Tetragonal LiIn3P2Se2 from first principles

LiIn3P2Se2 was derived from AgIn3P2Se2 (P-4m2; itself a constructed crystal) by replacing Ag by Li.

We optimised the atoms and lattice with plane-wave r2SCAN in our DFT code, keeping the symmetry. We then ran the hybrid HSE06 (VASP) on the result. For comparison we relaxed it with PBEsol (our DFT code) and the machine-learned potential MACE-MPA-0.

Computing times, on virtual CPUs of a shared AMD EPYC server
Method | k-points | One run
r2SCAN (our DFT code) | 7×7×2 | 44 s on 1 CPU
PBEsol (our DFT code) | 7×7×2 | 25 s on 1 CPU
r2SCAN+D3(BJ) (GPAW) | 7×7×2 | not given
OFR2 (VASP) | 7×7×2 | not given
HSE06 (VASP) | 4×4×1 | not given
HSEsol (VASP) | 4×4×1 | not given
MACE-MPA-0 | n/a | under 1 s on 1 CPU
One run is the wall time to compute the 8-atom cell from scratch, at fixed geometry with those k-points, plus any analysis of its bands, orbitals and charges, which differs between methods.

The formation energy's elemental references include orthorhombic P.

{"space_group": "P-4m2 (No. 115)", "abc_angstrom": [4.174, 4.174, 11.928], "angles": [90, 90, 90], "sites": [["P", "2g", 0, 0.5, 0.3763], ["Se", "2g", 0.5, 0, 0.1216], ["Li", "1a", 0, 0, 0], ["In", "1d", 0, 0, 0.5], ["In", "2f", 0.5, 0.5, 0.253]]}

Li has 4 Se at 2.54 Å.

At 0 K, r2SCAN finds no imaginary vibration at the zone centre.

Property | r2SCAN | HSE06 | PBEsol | MACE-MPA-0
Band gap (eV) | 1.34 | 1.76 | 0.86 | n/a
Formation energy (eV/atom) | −0.712 | n/a | −0.523 | −0.553
Volume per atom (Å³) | 25.98 | n/a | 25.53 | 26.76
Bulk modulus (GPa) | n/a | n/a | 46 | 41
Harmonic-mean electron mass (m_e) | 0.126 | n/a | 0.093 | n/a
Harmonic-mean hole mass (m_e) | 0.32 | n/a | 0.24 | n/a
Shear modulus (GPa) | n/a | n/a | 20 | 20
Debye temperature from elasticity (K) | n/a | n/a | 237 | 233
Highest TO phonon at Γ (cm⁻¹) | 357 | n/a | 354 | 331

In r2SCAN the gap is direct; the valence edge is mainly P p and Se p.